Relaxed point defects in Ca2FeSbO6 (P21/c)

Each is one defect in a periodic cell, named by the atoms that it adds and removes. Nearby atoms may have rearranged, and its site needn't be the most stable one. Unless it was free, the lattice is the bulk crystal's, which may come from another functional.

One O vacancy (Ca16Fe8O47Sb8), relaxed in r2SCAN+U:
79
Lattice="-10.8584 0 0.0004 -5.4062 -5.5594 7.7406 -10.8124 0 15.4812" pbc="T T T"
Ca -7.978 -0.302 1.95
Ca -2.663 -0.273 2.003
O -6.478 -1.63 3.489
O -11.956 -1.7 3.575
Sb -10.763 0 3.716
Fe -8.111 -2.773 3.903
Sb -5.416 0 3.887
O -3.818 -1.12 4.244
O -9.161 -1.189 4.306
O -11.239 -0.102 5.704
O -13.101 -2.984 5.846
Ca -10.787 -2.461 5.768
Ca -5.305 -2.487 5.824
O -5.924 -0.158 5.797
O -7.562 -3.014 5.858
O -9.695 -3.91 7.37
O -14.633 -1.163 7.354
O -9.188 -1.159 7.359
O -15.183 -3.929 7.503
Fe -10.816 -5.556 7.743
Sb -8.105 -2.784 7.743
Sb -13.547 -2.785 7.752
O -12.452 -4.399 8.13
O -11.948 -1.642 8.058
O -6.523 -1.638 8.114
O -6.977 -4.393 8.224
O -8.619 -2.605 9.649
O -10.349 -5.4 9.7
Ca -16.331 -2.975 9.695
Ca -10.899 -3.049 9.662
O -14.029 -2.624 9.659
Ca -13.472 -0.271 9.664
Ca -8.054 -0.267 9.665
O -11.907 -1.616 11.219
O -17.907 -4.398 11.308
O -12.417 -4.437 11.26
O -17.346 -1.619 11.257
Fe -13.534 -2.767 11.634
Fe -8.118 -2.789 11.595
Sb -16.253 -0.005 11.617
O -15.09 -3.871 12.024
O -9.75 -3.936 11.979
O -14.649 -1.113 11.954
O -9.253 -1.126 11.987
Ca -18.94 -5.276 13.502
Ca -13.629 -5.245 13.538
Ca -16.21 -2.542 13.547
Ca -10.723 -2.523 13.52
O -16.717 -0.174 13.54
O -11.359 -0.177 13.508
O -18.525 -2.866 13.585
O -12.987 -2.889 13.6
O -20.568 -3.891 15.138
O -15.102 -3.889 15.129
O -14.601 -1.145 15.126
O -20.072 -1.102 15.204
Fe -16.222 -5.553 15.432
Fe -10.807 -5.549 15.471
Sb -18.979 -2.768 15.501
Sb -13.507 -2.754 15.5
O -17.868 -4.392 15.815
O -12.421 -4.372 15.881
O -17.379 -1.635 15.861
O -11.917 -1.597 15.927
O -21.175 -5.426 17.435
O -15.741 -5.398 17.41
Ca -21.745 -3.092 17.445
Ca -16.297 -3.061 17.395
O -19.457 -2.609 17.414
O -14.02 -2.623 17.409
O -23.271 -4.467 19.008
O -17.826 -4.436 18.969
Sb -16.233 -5.557 19.322
Fe -24.369 -2.792 19.358
O -15.155 -3.955 19.749
O -20.575 -3.945 19.726
Ca -24.404 -5.325 21.283
Ca -19.057 -5.289 21.251
Fe -16.29 -5.549 23.086
